Relaxed crystal structures

La5Ru3Al2 (I213), relaxed in r2SCAN:
{"group": "I2_13", "cell": {"a": 9.951}, "sites": [["La", "8a", 0.1049, 0.1049, 0.1049], ["La", "12b", 0.4405, 0, 0.25], ["Ru", "12b", 0.8655, 0, 0.25], ["Al", "8a", 0.2924, 0.2924, 0.2924]]}

La4RuS3 (Pm-3m), relaxed in r2SCAN:
{"group": "Pm-3m", "cell": {"a": 5.892}, "sites": [["Ru", "1a", 0, 0, 0], ["S", "3c", 0, 0.5, 0.5], ["La", "3d", 0.5, 0, 0], ["La", "1b", 0.5, 0.5, 0.5]]}

Ce5Ru3Al2 (I213), relaxed in r2SCAN:
{"group": "I2_13", "cell": {"a": 9.671}, "sites": [["Ce", "8a", 0.1032, 0.1032, 0.1032], ["Ce", "12b", 0.4465, 0, 0.25], ["Ru", "12b", 0.8761, 0, 0.25], ["Al", "8a", 0.2935, 0.2935, 0.2935]]}

RuPd3Al4 (Im-3m), relaxed in r2SCAN:
{"group": "Im-3m", "cell": {"a": 6.055}, "sites": [["Ru", "2a", 0, 0, 0], ["Pd", "6b", 0, 0.5, 0.5], ["Al", "8c", 0.25, 0.25, 0.25]]}

Ni3RuAl4 (Im-3m), relaxed in r2SCAN:
{"group": "Im-3m", "cell": {"a": 5.795}, "sites": [["Ru", "2a", 0, 0, 0], ["Ni", "6b", 0, 0.5, 0.5], ["Al", "8c", 0.25, 0.25, 0.25]]}

Fe2RuAl (F-43m), relaxed in r2SCAN:
{"group": "F-43m", "cell": {"a": 5.887}, "sites": [["Al", "4a", 0, 0, 0], ["Fe", "4b", 0.5, 0.5, 0.5], ["Fe", "4c", 0.25, 0.25, 0.25], ["Ru", "4d", 0.75, 0.75, 0.75]]}
